Relaxed structures from a DFT study of TiCl4 adsorbed on bare MgO(100)

They can include metastable forms and reference structures, such as a clean host or a free molecule. Learned potentials proposed many of the starting structures, and made any amorphous part.

A slab (Cl4Mg48O48Ti), relaxed in r2SCAN+rVV10 with the first 32 atoms held:
101
Lattice="11.8655 0 0 0 11.8655 0 0 0 25" pbc="T T F"
O 1.464 1.476 5
O 4.431 1.476 5
O 7.397 1.476 5
O 10.364 1.476 5
Mg 2.948 2.96 5.04
Mg 5.915 2.96 5.04
Mg 8.881 2.96 5.04
Mg 11.847 2.96 5.04
O 1.464 4.442 5
O 4.431 4.442 5
O 7.397 4.442 5
O 10.364 4.442 5
Mg 2.948 5.926 5.04
Mg 5.915 5.926 5.04
Mg 8.881 5.926 5.04
Mg 11.847 5.926 5.04
O 1.464 7.408 5
O 4.431 7.408 5
O 7.397 7.408 5
O 10.364 7.408 5
Mg 2.948 8.892 5.04
Mg 5.915 8.892 5.04
Mg 8.881 8.892 5.04
Mg 11.847 8.892 5.04
O 1.464 10.375 5
O 4.431 10.375 5
O 7.397 10.375 5
O 10.364 10.375 5
Mg 2.948 11.859 5.04
Mg 5.915 11.859 5.04
Mg 8.881 11.859 5.04
Mg 11.847 11.859 5.04
Mg 10.364 10.375 7.032
Mg 1.474 1.485 7.117
Mg 4.431 1.479 7.117
Mg 7.389 1.485 7.117
Mg 10.364 1.471 7.144
O 2.952 2.963 7.109
O 5.91 2.963 7.109
O 8.88 2.957 7.114
O 11.848 2.957 7.115
Mg 1.468 4.442 7.117
Mg 4.431 4.442 7.11
Mg 7.394 4.442 7.118
Mg 10.364 4.442 7.114
O 2.952 5.921 7.109
O 5.91 5.921 7.109
O 8.88 5.928 7.114
O 11.848 5.928 7.114
Mg 1.474 7.4 7.117
Mg 4.431 7.406 7.117
Mg 7.389 7.4 7.117
Mg 10.364 7.413 7.144
O 2.946 8.891 7.114
O 5.917 8.891 7.114
Mg 1.46 10.375 7.144
Mg 4.431 10.375 7.113
Mg 7.402 10.375 7.144
O 2.946 11.86 7.114
O 5.917 11.859 7.114
O 8.906 8.917 7.166
O 11.822 8.917 7.166
O 8.906 11.833 7.166
O 11.822 11.833 7.166
O 1.502 1.513 9.204
O 4.431 1.476 9.229
O 7.361 1.513 9.204
O 10.364 1.468 9.212
Mg 2.956 2.967 9.197
Mg 5.907 2.967 9.197
Mg 8.878 2.977 9.204
Mg 11.85 2.977 9.204
O 1.465 4.442 9.229
O 4.431 4.442 9.229
O 7.397 4.442 9.229
O 10.364 4.442 9.229
Mg 2.956 5.918 9.197
Mg 5.906 5.918 9.197
Mg 8.878 5.908 9.204
Mg 11.85 5.908 9.204
O 1.502 7.372 9.203
O 4.431 7.409 9.229
O 7.36 7.372 9.204
O 10.364 7.416 9.211
Mg 2.966 8.889 9.203
Mg 5.896 8.889 9.204
O 1.457 10.375 9.211
O 4.431 10.375 9.228
O 7.406 10.375 9.212
Mg 2.966 11.861 9.203
Mg 5.896 11.861 9.204
Mg 0.096 0.107 9.301
Mg 8.767 0.107 9.302
Mg 0.096 8.778 9.301
Mg 8.767 8.777 9.301
O 10.365 10.374 9.769
Ti 10.365 10.374 11.539
Cl 0.112 8.761 11.949
Cl 0.112 0.119 11.952
Cl 8.754 0.12 11.952
Cl 8.754 8.762 11.952
